Relaxed point defects in In2Si2O7 (P21/c)

Each is one defect in a periodic cell, named by the atoms that it adds and removes. Nearby atoms may have rearranged, and its site needn't be the most stable one. Unless it was free, the lattice is the bulk crystal's, which may come from another functional.

One O vacancy (In16O55Si16, charge +2), loosely relaxed in r2SCAN:
87
Lattice="-8.769 0 -5.3274 0 -10.3435 0 -1.274 0 10.7472" pbc="T T T"
O -8.385 -8.205 -3.912
O -5.721 -9.878 -3.344
In -6.174 -1.602 -3.219
O -6.184 -7.047 -2.9
Si -8.852 -3.464 -2.703
O -4.442 -5.127 -2.625
O -7.272 -3.332 -2.455
In -7.306 -8.776 -2.155
O -7.819 -0.497 -2.017
Si -5.14 -6.344 -1.848
O -5.106 -2.15 -1.456
O -8.686 -7.26 -1.265
O -3.981 -7.326 -1.269
Si -3.97 -1.157 -0.86
Si -8.602 -1.202 -0.78
O -5.979 -5.681 -0.606
O -1.182 -5.62 -0.6
In -6.39 -3.623 -0.451
In -1.778 -3.597 -0.457
O -1.739 -8.47 -0.24
O -6.475 -8.444 -0.222
O -4.673 -10.337 0.001
O -7.569 -1.891 0.237
O -2.955 -1.92 0.155
In -2.877 -6.765 0.481
In -7.614 -6.746 0.511
O -8.09 -4.683 0.656
Si -5.433 -9.165 0.798
Si -0.729 -9.22 0.787
O -3.403 -4.74 0.775
O -5.342 -2.99 1.282
O -0.759 -2.828 1.316
O -8.966 -8.33 1.36
O -4.322 -8.156 1.425
Si -8.935 -4.005 1.89
O -6.287 -9.85 2.025
O -1.615 -9.854 2.014
Si -4.268 -4.005 1.962
In -2.313 -1.46 2.1
In -6.776 -1.543 2.183
O -6.838 -7.021 2.512
O -2.097 -7.035 2.477
O -9.673 -5.169 2.724
O -0.494 -4.994 2.782
O -5.139 -4.998 2.911
O -7.89 -3.256 2.894
O -3.193 -3.245 2.948
In -7.919 -8.812 3.151
In -3.26 -8.688 3.184
O -8.395 -0.516 3.395
O -3.698 -0.403 3.377
Si -1.111 -6.302 3.534
Si -5.859 -6.291 3.578
O -0.775 -2.432 3.829
O -5.623 -2.106 3.899
O -9.308 -7.343 4.134
O -4.693 -7.256 4.159
Si -9.264 -1.226 4.597
Si -4.52 -1.135 4.585
O -1.97 -5.692 4.791
O -6.824 -5.629 4.808
In -6.892 -3.509 4.769
In -2.536 -3.686 4.972
O -7.057 -8.532 5.12
O -2.432 -8.46 5.149
O -0.836 -0.181 5.258
O -9.971 -0.056 5.458
O -5.284 -0.058 5.474
O -8.251 -2.056 5.581
O -3.491 -1.906 5.571
In -8.204 -6.967 5.878
In -3.564 -6.784 5.92
Si -1.408 -9.262 6.127
O -4.126 -4.741 6.055
Si -6.069 -9.225 6.217
O -6.01 -3.004 6.625
O -1.311 -3.023 6.594
O -4.976 -8.195 6.835
Si -4.922 -4.014 7.295
O -2.236 -9.892 7.391
In -2.731 -1.598 7.58
O -2.719 -7.055 7.878
O -3.856 -3.305 8.289
In -3.843 -8.784 8.557
O -4.375 -0.482 8.678
Si -1.669 -6.318 8.873
O -1.651 -2.191 9.318

One O vacancy (In16O55Si16, charge +1, atomic moments summing to 0.6 μB), loosely relaxed in r2SCAN:
87
Lattice="-8.769 0 -5.3274 0 -10.3435 0 -1.274 0 10.7472" pbc="T T T"
O -8.738 -0.073 -5.284
O -8.391 -8.22 -3.902
O -5.709 -9.892 -3.349
In -6.165 -1.598 -3.207
O -6.127 -7.109 -2.851
Si -8.845 -3.46 -2.699
O -4.436 -5.123 -2.596
O -7.27 -3.321 -2.428
In -7.286 -8.764 -2.186
O -7.804 -0.494 -2.003
Si -5.123 -6.358 -1.826
O -5.102 -2.156 -1.439
O -8.688 -7.248 -1.256
O -3.952 -7.326 -1.247
Si -8.592 -1.199 -0.773
Si -3.965 -1.162 -0.847
O -1.222 -5.635 -0.659
O -5.958 -5.688 -0.578
In -1.74 -3.604 -0.471
In -6.39 -3.632 -0.439
O -6.477 -8.469 -0.216
O -1.761 -8.49 -0.223
O -4.674 -0.014 0.029
O -2.936 -1.921 0.155
O -7.568 -1.897 0.252
In -7.606 -6.763 0.514
In -2.86 -6.757 0.485
O -8.097 -4.689 0.645
O -3.344 -4.701 0.714
Si -5.439 -9.177 0.816
Si -0.729 -9.217 0.801
O -5.331 -2.996 1.289
O -0.749 -2.825 1.318
O -8.952 -8.343 1.371
O -4.313 -8.171 1.422
Si -8.95 -4.011 1.874
Si -4.221 -4.009 1.911
O -6.292 -9.856 2.047
O -1.618 -9.86 2.035
In -2.307 -1.464 2.103
In -6.781 -1.55 2.21
O -6.812 -7.044 2.488
O -2.095 -7.03 2.483
O -9.69 -5.184 2.691
O -5.003 -5.127 2.757
O -0.522 -4.971 2.821
O -7.911 -3.26 2.88
O -3.184 -3.25 2.938
In -7.926 -8.773 3.222
In -3.238 -8.715 3.18
O -8.389 -0.5 3.42
O -3.727 -0.428 3.364
Si -5.782 -6.32 3.515
Si -1.118 -6.297 3.549
O -0.775 -2.418 3.829
O -5.652 -2.148 3.928
O -9.356 -7.386 4.096
O -4.659 -7.324 4.126
Si -9.269 -1.215 4.605
Si -4.573 -1.126 4.584
O -6.635 -5.596 4.73
O -1.995 -5.693 4.798
In -6.98 -3.555 4.814
In -2.566 -3.678 4.97
O -2.41 -8.466 5.146
O -7.13 -8.401 5.19
O -0.829 -0.187 5.272
O -5.376 -0.001 5.382
O -8.265 -2.038 5.6
O -3.527 -1.874 5.579
In -3.592 -6.796 5.901
In -8.322 -6.673 5.919
Si -1.396 -9.262 6.138
O -4.114 -4.736 6.077
Si -6.121 -9.167 6.201
O -6.012 -2.997 6.642
O -1.329 -3.025 6.58
O -4.96 -8.215 6.827
Si -4.929 -4.015 7.307
O -2.237 -9.896 7.392
In -2.741 -1.59 7.579
O -2.737 -7.069 7.839
O -3.86 -3.288 8.291
In -3.845 -8.782 8.558
O -4.379 -0.48 8.688
Si -1.681 -6.344 8.839
O -1.639 -2.192 9.305

One Si vacancy (In16O56Si15, charge -4), loosely relaxed in r2SCAN:
87
Lattice="-8.769 0 -5.3274 0 -10.3435 0 -1.274 0 10.7472" pbc="T T T"
O -8.394 -8.134 -3.944
O -5.708 -9.916 -3.311
In -6.334 -1.757 -3.077
O -6.168 -7.056 -2.904
In -7.313 -8.743 -2.209
O -7.32 -3.329 -2.246
Si -5.139 -6.336 -1.866
O -7.826 -0.412 -1.938
O -8.679 -7.115 -1.365
O -5.019 -2.108 -1.398
O -4.041 -7.381 -1.267
Si -8.654 -1.182 -0.756
O -1.3 -5.686 -0.662
Si -3.897 -1.194 -0.71
O -5.942 -5.718 -0.588
In -6.449 -3.591 -0.469
O -6.564 -8.478 -0.198
O -1.84 -8.372 -0.208
O -4.705 -10.313 0.018
O -7.651 -1.848 0.325
O -2.988 -1.918 0.372
In -7.659 -6.756 0.494
In -2.983 -6.697 0.492
In -0.663 -3.997 0.487
O -8.114 -4.729 0.686
O -3.367 -4.703 0.746
Si -5.508 -9.194 0.825
Si -0.78 -9.104 0.775
O -0.297 -2.039 1.046
O -5.452 -3.061 1.316
O -9.058 -8.213 1.438
O -4.41 -8.161 1.433
Si -8.971 -4.059 1.907
Si -4.257 -4 1.897
O -1.607 -9.78 2.012
O -6.357 -9.865 2.057
In -2.04 -1.518 2.158
O -0.74 -5.019 2.316
In -6.952 -1.562 2.317
O -6.859 -7.092 2.514
O -2.157 -7.132 2.459
O -5.005 -5.198 2.711
O -7.901 -3.388 2.916
O -3.259 -3.224 2.924
In -3.255 -8.771 3.165
In -8.04 -8.867 3.257
Si -1.12 -6.186 3.313
O -8.533 -0.547 3.441
O -3.71 -0.456 3.378
Si -5.778 -6.368 3.495
O -5.692 -2.16 3.947
O -1.051 -2.126 3.952
O -9.375 -7.371 4.114
O -4.655 -7.384 4.106
O -1.962 -5.624 4.633
Si -4.573 -1.17 4.585
O -6.522 -5.695 4.773
In -7.141 -3.609 4.914
In -2.421 -3.573 4.869
Si -9.483 -1.311 4.961
O -7.16 -8.451 5.208
O -2.437 -8.445 5.167
O -5.36 -10.337 5.359
O -0.69 -0.016 5.356
O -8.785 -4.721 5.61
O -3.546 -1.88 5.617
O -8.032 -1.737 5.594
In -3.564 -6.749 5.846
In -8.254 -6.677 5.859
O -4.024 -4.723 6.03
Si -6.143 -9.225 6.216
Si -1.432 -9.216 6.184
O -6.052 -3.104 6.632
O -1.304 -3.039 6.62
O -4.989 -8.226 6.802
Si -4.876 -4.014 7.266
O -2.295 -9.907 7.387
In -2.689 -1.673 7.736
O -2.774 -7.099 7.845
O -0.989 -5.256 7.959
O -5.602 -5.232 8.056
O -3.89 -3.253 8.231
In -3.899 -8.791 8.561
Si -1.735 -6.353 8.861
O -4.257 -0.471 8.867
O -1.538 -2.358 9.355
O -1.311 -10.162 10.571

One Si vacancy (In16O56Si15, charge -3, atomic moments summing to 0.8 μB), loosely relaxed in r2SCAN:
87
Lattice="-8.769 0 -5.3274 0 -10.3435 0 -1.274 0 10.7472" pbc="T T T"
O -8.396 -8.139 -3.946
O -5.709 -9.879 -3.318
In -6.275 -1.639 -3.12
O -6.184 -7.048 -2.9
O -7.102 -3.506 -2.398
In -7.331 -8.726 -2.2
Si -5.148 -6.328 -1.873
O -7.781 -0.45 -1.93
O -5.11 -2.146 -1.39
O -4.055 -7.368 -1.265
O -8.687 -7.124 -1.347
O -1.304 -5.705 -0.668
Si -8.654 -1.172 -0.742
Si -3.945 -1.212 -0.725
O -5.951 -5.682 -0.598
In -6.462 -3.613 -0.38
O -6.572 -8.461 -0.197
O -1.858 -8.395 -0.206
O -4.775 -10.341 -0.012
O -7.632 -1.883 0.299
O -3.008 -1.907 0.351
In -7.681 -6.761 0.516
In -2.992 -6.701 0.481
In -0.71 -4.015 0.469
O -8.119 -4.71 0.674
Si -5.521 -9.199 0.82
Si -0.785 -9.109 0.778
O -3.3 -4.683 0.77
O -0.297 -2.08 1.079
O -5.417 -3.043 1.34
O -9.061 -8.229 1.446
O -4.398 -8.192 1.425
Si -8.98 -4.051 1.914
Si -4.222 -3.994 1.911
O -6.382 -9.869 2.049
O -1.591 -9.782 2.034
In -2.045 -1.52 2.148
In -6.937 -1.563 2.334
O -2.142 -7.093 2.443
O -0.651 -4.972 2.384
O -6.855 -7.082 2.508
O -4.982 -5.207 2.687
O -7.898 -3.382 2.911
O -3.239 -3.211 2.943
In -3.238 -8.758 3.164
In -8.039 -8.861 3.26
Si -1.109 -6.169 3.327
O -8.539 -0.553 3.448
O -3.705 -0.45 3.381
Si -5.768 -6.361 3.488
O -0.969 -2.178 3.929
O -5.692 -2.161 3.967
O -9.378 -7.378 4.114
O -4.648 -7.378 4.102
O -1.962 -5.617 4.644
Si -4.567 -1.164 4.588
O -6.516 -5.681 4.762
In -7.149 -3.616 4.918
In -2.416 -3.567 4.883
Si -9.465 -1.3 4.915
O -7.153 -8.438 5.195
O -2.439 -8.447 5.17
O -5.361 -10.34 5.372
O -0.694 -0.02 5.36
O -8.808 -4.72 5.595
O -3.539 -1.876 5.62
O -8.042 -1.739 5.598
In -3.567 -6.736 5.847
In -8.259 -6.674 5.853
O -4.035 -4.699 6.035
Si -6.131 -9.199 6.202
Si -1.448 -9.219 6.196
O -1.309 -3.026 6.632
O -6.088 -3.087 6.663
O -4.988 -8.205 6.801
Si -4.89 -4.003 7.272
O -2.305 -9.918 7.399
In -2.716 -1.674 7.741
O -2.779 -7.107 7.841
O -0.983 -5.268 7.946
O -5.624 -5.223 8.046
O -3.925 -3.237 8.255
In -3.914 -8.798 8.563
O -4.346 -0.486 8.822
Si -1.735 -6.364 8.852
O -1.557 -2.359 9.364
O -1.323 -10.183 10.587

One In vacancy (In15O56Si16, charge -3), loosely relaxed in r2SCAN:
87
Lattice="-8.769 0 -5.3274 0 -10.3435 0 -1.274 0 10.7472" pbc="T T T"
O -8.631 -7.908 -3.96
Si -8.336 -4.035 -3.456
In -6.253 -1.505 -3.078
O -6.073 -6.958 -2.973
O -4.271 -5.115 -2.476
O -7.257 -3.376 -2.445
O -7.889 -0.651 -2.118
Si -5.145 -6.352 -1.864
O -5.062 -2.173 -1.374
O -4.005 -7.345 -1.238
O -8.859 -7.255 -1.145
Si -8.636 -1.182 -0.82
O -1.312 -5.661 -0.679
Si -3.936 -1.186 -0.74
O -5.979 -5.658 -0.616
In -6.49 -3.626 -0.461
In -1.777 -3.613 -0.477
O -1.824 -8.501 -0.274
O -6.449 -8.468 -0.119
O -4.662 -0.061 0.134
O -7.609 -1.902 0.246
O -2.924 -1.971 0.274
In -7.591 -6.851 0.383
In -2.906 -6.793 0.497
O -8.11 -4.719 0.711
O -3.391 -4.716 0.701
Si -0.739 -9.097 0.82
Si -5.454 -9.191 0.858
O -0.653 -2.987 1.247
O -5.406 -3.036 1.295
O -9.028 -8.249 1.469
O -4.303 -8.212 1.479
Si -8.963 -4.024 1.914
Si -4.253 -4.011 1.903
O -1.643 -9.849 1.976
O -6.277 -9.888 2.125
In -6.814 -1.578 2.222
In -2.008 -1.565 2.206
O -6.821 -7.036 2.482
O -2.234 -6.996 2.514
O -5.018 -5.146 2.747
O -0.436 -5.113 2.673
O -7.94 -3.283 2.948
O -3.236 -3.258 2.915
In -7.908 -8.751 3.208
In -3.221 -8.794 3.192
O -3.633 -0.547 3.307
O -8.441 -0.471 3.381
Si -5.799 -6.322 3.518
Si -1.14 -6.303 3.506
O -1.03 -2.233 3.99
O -5.721 -2.136 3.993
O -9.322 -7.316 4.113
O -4.675 -7.325 4.125
Si -4.553 -1.134 4.525
Si -9.272 -1.116 4.643
O -6.659 -5.648 4.74
O -2.043 -5.586 4.709
In -2.463 -3.564 4.91
In -7.147 -3.613 4.957
O -5.207 -10.142 5.112
O -7.17 -8.502 5.21
O -2.444 -8.472 5.16
O -0.692 -0.087 5.374
O -9.939 -10.261 5.477
O -8.242 -1.893 5.625
O -3.596 -1.862 5.627
In -3.557 -6.741 5.858
In -8.332 -6.84 6.01
O -8.804 -4.718 6.042
O -4.079 -4.687 6.093
Si -6.036 -9.203 6.151
Si -1.387 -9.212 6.152
O -6.069 -3.046 6.707
O -1.33 -3.006 6.662
O -4.932 -8.16 6.763
O -6.583 -10.087 7.349
Si -4.911 -3.995 7.329
O -2.281 -9.866 7.379
In -2.718 -1.55 7.6
O -2.737 -7.079 7.832
O -0.996 -5.145 8.066
O -3.831 -3.234 8.289
In -3.949 -8.78 8.54
O -4.284 -0.501 8.842
Si -1.71 -6.352 8.858
O -1.657 -2.098 9.373

One In vacancy (In15O56Si16, charge -2, atomic moments summing to 0.9 μB), loosely relaxed in r2SCAN:
87
Lattice="-8.769 0 -5.3274 0 -10.3435 0 -1.274 0 10.7472" pbc="T T T"
O -8.65 -10.24 -5.247
O -8.65 -7.881 -3.93
Si -8.325 -4.026 -3.464
In -6.243 -1.519 -3.078
O -6.129 -6.98 -2.945
O -4.266 -5.163 -2.529
O -7.26 -3.374 -2.437
O -7.874 -0.642 -2.11
Si -5.153 -6.366 -1.874
O -5.05 -2.177 -1.375
O -4.022 -7.367 -1.242
O -8.852 -7.307 -1.245
Si -8.63 -1.181 -0.815
O -1.322 -5.66 -0.663
Si -3.937 -1.18 -0.737
O -5.975 -5.652 -0.627
In -6.478 -3.615 -0.458
In -1.784 -3.602 -0.473
O -1.811 -8.479 -0.24
O -6.471 -8.45 -0.141
O -4.681 -0.045 0.109
O -2.926 -1.954 0.287
O -7.614 -1.913 0.251
In -7.567 -6.835 0.397
In -2.959 -6.774 0.486
O -8.112 -4.746 0.709
O -3.404 -4.703 0.693
Si -5.477 -9.186 0.839
Si -0.765 -9.124 0.843
O -5.406 -3.024 1.305
O -0.66 -2.994 1.254
O -9.036 -8.203 1.442
O -4.328 -8.21 1.47
Si -8.959 -4.044 1.922
Si -4.258 -4.006 1.906
O -1.631 -9.844 2.021
O -6.303 -9.883 2.1
In -6.823 -1.575 2.223
In -2.02 -1.581 2.218
O -6.827 -7.038 2.498
O -2.261 -7.001 2.49
O -5.023 -5.151 2.736
O -0.41 -5.137 2.651
O -7.938 -3.29 2.946
O -3.231 -3.281 2.932
In -7.914 -8.75 3.2
In -3.275 -8.799 3.197
O -3.643 -0.555 3.289
O -8.448 -0.458 3.39
Si -5.794 -6.321 3.522
Si -1.169 -6.297 3.453
O -1.027 -2.225 3.994
O -5.729 -2.124 3.998
O -4.668 -7.319 4.133
O -9.344 -7.338 4.174
Si -4.549 -1.134 4.524
O -6.647 -5.64 4.745
O -1.977 -5.62 4.724
Si -9.274 -1.107 4.652
In -2.451 -3.571 4.919
In -7.142 -3.595 4.952
O -5.178 -10.123 5.105
O -2.417 -8.449 5.138
O -7.167 -8.5 5.209
O -0.668 -0.073 5.379
O -8.247 -1.888 5.633
O -3.587 -1.86 5.623
In -3.557 -6.747 5.877
In -8.249 -6.793 5.986
O -8.792 -4.71 6.036
Si -6.028 -9.206 6.146
Si -1.385 -9.206 6.147
O -4.049 -4.69 6.08
O -6.06 -3.057 6.704
O -1.332 -3.033 6.672
O -4.942 -8.148 6.77
O -6.577 -10.096 7.337
Si -4.9 -4.009 7.317
O -2.278 -9.857 7.369
In -2.718 -1.552 7.599
O -2.734 -7.09 7.853
O -0.969 -5.177 8.083
O -3.833 -3.247 8.291
In -3.952 -8.784 8.542
O -4.274 -0.496 8.85
Si -1.716 -6.356 8.884
O -1.667 -2.078 9.383

One interstitial O atom (In16O57Si16, charge -2), loosely relaxed in r2SCAN:
89
Lattice="-8.769 0 -5.3274 0 -10.3435 0 -1.274 0 10.7472" pbc="T T T"
O -8.437 -8.122 -3.86
Si -8.321 -4.018 -3.457
O -5.688 -9.874 -3.346
In -6.174 -1.576 -3.181
O -6.164 -7.089 -2.899
O -7.316 -3.243 -2.445
In -7.296 -8.741 -2.125
O -7.825 -0.449 -2.035
Si -5.147 -6.348 -1.862
O -5.093 -2.15 -1.434
O -4.036 -7.372 -1.262
O -8.728 -7.314 -1.202
Si -8.672 -1.183 -0.832
Si -3.936 -1.176 -0.82
O -6.001 -5.648 -0.665
O -1.345 -5.854 -0.603
In -1.631 -3.715 -0.605
In -6.5 -3.586 -0.463
O -1.805 -8.578 -0.209
O -6.507 -8.424 -0.166
O -4.704 -0.015 0.001
O -2.898 -1.947 0.168
O -7.596 -1.788 0.209
In -2.903 -6.783 0.462
In -7.772 -6.652 0.606
O -8.063 -4.513 0.596
O -3.398 -4.72 0.667
Si -5.467 -9.193 0.821
Si -0.728 -9.184 0.83
O -0.674 -3.053 1.203
O -5.367 -2.998 1.261
O -8.935 -8.438 1.398
O -4.308 -8.22 1.431
O -9.396 -5.882 1.92
Si -4.255 -4.021 1.863
O -1.574 -9.923 2.03
Si -9.078 -4.21 2.007
O -6.285 -9.906 2.053
In -2.107 -1.629 2.127
In -6.842 -1.627 2.197
O -2.087 -7.125 2.445
O -6.744 -7.113 2.472
O -5.023 -5.163 2.701
O -0.321 -5.182 2.666
O -7.899 -3.379 2.883
O -3.24 -3.278 2.901
In -7.919 -8.763 3.199
In -3.229 -8.792 3.18
O -3.712 -0.496 3.344
O -8.39 -0.484 3.371
Si -1.083 -6.351 3.458
Si -5.755 -6.347 3.505
O -0.967 -2.244 3.864
O -5.731 -2.162 3.954
O -9.301 -7.254 4.099
O -4.616 -7.327 4.127
O -1.997 -5.652 4.618
Si -4.589 -1.18 4.551
Si -9.267 -1.106 4.603
O -6.632 -5.677 4.718
In -7.17 -3.633 4.862
In -2.385 -3.605 4.871
O -7.117 -8.455 5.176
O -2.406 -8.436 5.151
O -0.845 -0.121 5.244
O -5.331 -0.009 5.374
O -9.82 -10.233 5.493
O -8.272 -1.931 5.593
O -3.56 -1.917 5.57
In -8.289 -6.766 5.878
In -3.511 -6.734 5.885
O -4.047 -4.692 6.03
Si -1.41 -9.26 6.141
O -8.683 -4.719 6.132
Si -6.084 -9.188 6.195
O -6.064 -3.043 6.619
O -1.376 -3.113 6.65
O -4.949 -8.201 6.796
Si -4.923 -4.022 7.242
O -2.288 -9.889 7.368
In -2.759 -1.607 7.548
O -2.773 -6.992 7.861
O -5.653 -5.206 8.048
O -3.934 -3.255 8.274
In -3.831 -8.74 8.549
Si -1.598 -6.158 8.741
O -4.391 -0.46 8.699
O -1.279 -4.484 8.829
O -1.747 -1.925 9.353

One interstitial O atom (In16O57Si16, charge -1, atomic moments summing to 0.9 μB), loosely relaxed in r2SCAN:
89
Lattice="-8.769 0 -5.3274 0 -10.3435 0 -1.274 0 10.7472" pbc="T T T"
O -8.423 -8.149 -3.888
Si -8.325 -4.018 -3.464
O -5.686 -9.875 -3.349
In -6.175 -1.579 -3.186
O -6.162 -7.089 -2.903
O -7.312 -3.252 -2.451
In -7.297 -8.755 -2.154
O -7.815 -0.459 -2.028
Si -5.135 -6.354 -1.876
O -5.08 -2.155 -1.441
O -4.03 -7.371 -1.258
O -8.716 -7.322 -1.217
Si -8.659 -1.182 -0.818
Si -3.939 -1.173 -0.82
O -5.981 -5.651 -0.669
O -1.366 -5.791 -0.577
In -1.737 -3.68 -0.539
In -6.474 -3.583 -0.486
O -1.812 -8.537 -0.209
O -6.495 -8.436 -0.185
O -4.702 -0.012 0
O -2.908 -1.932 0.185
O -7.592 -1.83 0.209
In -2.931 -6.783 0.486
In -7.665 -6.689 0.539
O -8.037 -4.578 0.576
O -3.422 -4.715 0.667
Si -5.464 -9.195 0.82
Si -0.744 -9.186 0.818
O -0.686 -3.046 1.216
O -5.373 -2.996 1.257
O -8.965 -8.324 1.41
O -4.322 -8.213 1.44
Si -9 -4.145 1.923
Si -4.268 -4.013 1.875
O -6.305 -9.898 2.04
O -1.588 -9.911 2.027
O -9.479 -5.788 1.969
In -6.827 -1.613 2.195
In -2.106 -1.615 2.154
O -6.773 -7.096 2.471
O -2.091 -7.117 2.451
O -5.032 -5.167 2.695
O -0.317 -5.184 2.663
O -7.873 -3.37 2.865
O -3.241 -3.28 2.903
In -7.934 -8.77 3.194
In -3.229 -8.789 3.187
O -3.716 -0.494 3.348
O -8.416 -0.492 3.361
Si -5.766 -6.347 3.504
Si -1.078 -6.35 3.463
O -0.98 -2.219 3.888
O -5.724 -2.165 3.953
O -9.328 -7.271 4.115
O -4.628 -7.33 4.123
O -1.972 -5.657 4.645
Si -4.586 -1.18 4.559
Si -9.28 -1.138 4.594
O -6.637 -5.672 4.718
In -7.149 -3.624 4.869
In -2.397 -3.609 4.864
O -7.126 -8.455 5.167
O -2.412 -8.441 5.157
O -0.768 -0.087 5.294
O -9.909 -10.279 5.45
O -5.337 -0.011 5.372
O -8.265 -1.926 5.59
O -3.551 -1.912 5.58
In -8.28 -6.759 5.883
In -3.527 -6.744 5.88
O -4.039 -4.695 6.029
O -8.703 -4.711 6.103
Si -6.09 -9.187 6.187
Si -1.397 -9.23 6.153
O -1.349 -3.098 6.633
O -6.048 -3.037 6.625
O -4.953 -8.202 6.794
Si -4.911 -4.02 7.243
O -2.261 -9.877 7.385
In -2.743 -1.598 7.552
O -2.802 -6.998 7.882
O -5.643 -5.201 8.051
O -3.903 -3.272 8.276
In -3.849 -8.756 8.552
O -4.372 -0.47 8.707
Si -1.675 -6.223 8.825
O -1.196 -4.579 8.78
O -1.713 -2.043 9.337

One interstitial Si atom (In16O56Si17, charge +4), loosely relaxed in r2SCAN:
89
Lattice="-8.769 0 -5.3274 0 -10.3435 0 -1.274 0 10.7472" pbc="T T T"
O -8.386 -8.216 -3.887
Si -8.271 -3.942 -3.486
O -5.755 -9.851 -3.319
In -6.131 -1.53 -3.212
O -6.212 -7.048 -2.815
O -8.93 -5.049 -2.524
O -7.204 -3.217 -2.501
O -4.617 -4.981 -2.363
In -7.329 -8.788 -2.147
O -7.848 -0.517 -2.012
Si -5.223 -6.352 -1.734
O -5.018 -2.107 -1.473
O -4.012 -7.3 -1.239
O -8.818 -7.225 -1.145
Si -3.898 -1.153 -0.79
Si -8.554 -1.18 -0.723
O -1.254 -5.668 -0.612
In -6.263 -3.578 -0.619
O -6.113 -5.69 -0.492
In -1.717 -3.611 -0.508
O -6.473 -8.5 -0.202
O -1.771 -8.438 -0.178
O -4.623 -0.004 0.057
O -2.897 -1.954 0.206
O -7.532 -1.917 0.278
In -7.617 -6.843 0.539
In -2.895 -6.756 0.489
O -3.458 -4.736 0.547
O -8.373 -4.56 0.549
Si -5.407 -9.183 0.837
Si -0.724 -9.213 0.791
O -5.423 -3.063 1.237
O -0.67 -2.966 1.271
O -8.967 -8.302 1.45
O -4.302 -8.152 1.456
Si -4.232 -4.009 1.749
O -1.582 -9.862 2.043
O -6.249 -9.853 2.083
Si -8.973 -4.015 2.102
In -2.094 -1.533 2.138
In -6.718 -1.56 2.226
O -6.781 -6.974 2.477
O -2.164 -6.865 2.548
O -3.171 -3.245 2.738
O -9.652 -5.236 2.811
O -4.879 -5.041 2.898
O -7.814 -3.318 2.923
In -7.887 -8.788 3.225
In -3.176 -8.714 3.178
O -8.357 -0.508 3.365
O -3.651 -0.429 3.404
Si -5.758 -6.313 3.538
Si -1.054 -6.186 3.474
O -5.539 -2.254 3.974
O -4.606 -7.289 4.144
O -0.78 -2.497 4.121
O -9.312 -7.392 4.185
Si -9.278 -1.176 4.544
O -1.855 -5.069 4.61
In -3.944 -3.835 4.578
Si -4.528 -1.093 4.601
O -6.604 -5.623 4.757
In -7.233 -3.628 4.972
Si -0.899 -3.801 5.094
O -7.069 -8.416 5.174
O -2.368 -8.385 5.165
O -0.764 -0.126 5.303
O -5.385 -0.057 5.443
O -3.515 -1.972 5.55
O -8.265 -1.904 5.599
In -8.244 -6.778 5.935
In -3.676 -6.958 6.025
O -8.783 -4.716 6.043
Si -6.133 -9.209 6.229
Si -1.383 -9.237 6.168
O -4.238 -4.951 6.27
O -1.354 -3.163 6.575
O -5.981 -3.035 6.611
O -5.001 -8.279 6.915
O -2.275 -9.899 7.366
Si -5.012 -4.039 7.442
In -2.812 -1.581 7.548
O -2.709 -7.12 7.901
O -3.843 -3.317 8.289
In -3.857 -8.804 8.641
O -4.323 -0.491 8.732
Si -1.688 -6.403 8.938
O -1.558 -2.241 9.188
O -1.333 -0.051 10.671

One interstitial Si atom (In16O56Si17, charge +3, atomic moments summing to 0.8 μB), loosely relaxed in r2SCAN:
89
Lattice="-8.769 0 -5.3274 0 -10.3435 0 -1.274 0 10.7472" pbc="T T T"
O -8.386 -8.2 -3.89
Si -8.256 -3.96 -3.528
O -5.762 -9.857 -3.308
In -6.161 -1.541 -3.205
O -6.195 -7.026 -2.817
O -8.888 -5.194 -2.721
O -7.23 -3.248 -2.488
In -7.326 -8.782 -2.159
O -4.687 -4.899 -2.247
O -7.874 -0.516 -2.026
Si -5.239 -6.331 -1.704
O -5.054 -2.073 -1.462
O -8.792 -7.262 -1.159
O -4.007 -7.265 -1.235
Si -3.911 -1.138 -0.796
Si -8.564 -1.179 -0.727
O -1.233 -5.664 -0.624
In -6.267 -3.588 -0.615
O -6.145 -5.711 -0.454
In -1.71 -3.608 -0.492
O -6.465 -8.504 -0.215
O -1.771 -8.433 -0.173
O -4.608 -10.337 0.081
O -2.887 -1.924 0.185
O -7.525 -1.881 0.277
In -2.882 -6.737 0.499
O -3.421 -4.711 0.523
In -7.635 -6.866 0.554
O -8.345 -4.531 0.571
Si -5.405 -9.169 0.84
Si -0.718 -9.205 0.792
O -5.411 -3.049 1.215
O -0.663 -2.967 1.276
O -8.97 -8.324 1.45
O -4.302 -8.135 1.449
Si -4.232 -4.018 1.733
O -1.577 -9.869 2.034
O -6.246 -9.835 2.083
Si -8.963 -4.017 2.113
In -2.13 -1.539 2.133
In -6.705 -1.545 2.216
O -6.809 -7.031 2.482
O -2.163 -6.899 2.551
O -4.928 -5.141 2.707
O -3.189 -3.252 2.729
O -9.634 -5.263 2.79
O -7.82 -3.3 2.932
In -7.894 -8.794 3.242
In -3.177 -8.711 3.176
Si -1.01 -6.221 3.433
O -8.365 -0.508 3.355
O -3.649 -0.417 3.403
Si -5.749 -6.329 3.489
O -5.58 -2.185 3.959
O -4.617 -7.313 4.128
O -0.765 -2.515 4.131
O -9.308 -7.399 4.193
Si -9.27 -1.175 4.546
O -1.729 -5.115 4.569
In -3.948 -3.875 4.641
Si -4.534 -1.077 4.601
O -6.587 -5.631 4.71
In -7.142 -3.607 4.952
Si -0.899 -3.803 5.118
O -7.087 -8.414 5.202
O -2.381 -8.393 5.173
O -0.793 -0.135 5.291
O -5.396 -0.029 5.43
O -8.255 -1.905 5.595
O -3.528 -1.925 5.573
In -8.236 -6.744 5.925
In -3.696 -6.953 6.017
O -8.73 -4.67 5.981
Si -6.139 -9.204 6.244
Si -1.396 -9.245 6.171
O -4.239 -5.016 6.459
O -1.375 -3.185 6.599
O -5.984 -3.031 6.66
O -5.011 -8.274 6.932
O -2.269 -9.9 7.383
Si -5.03 -4.038 7.518
In -2.835 -1.571 7.555
O -2.687 -7.147 7.897
O -3.877 -3.269 8.348
In -3.856 -8.79 8.646
O -4.352 -0.463 8.723
Si -1.679 -6.414 8.931
O -1.571 -2.218 9.199
O -1.304 -0.034 10.679
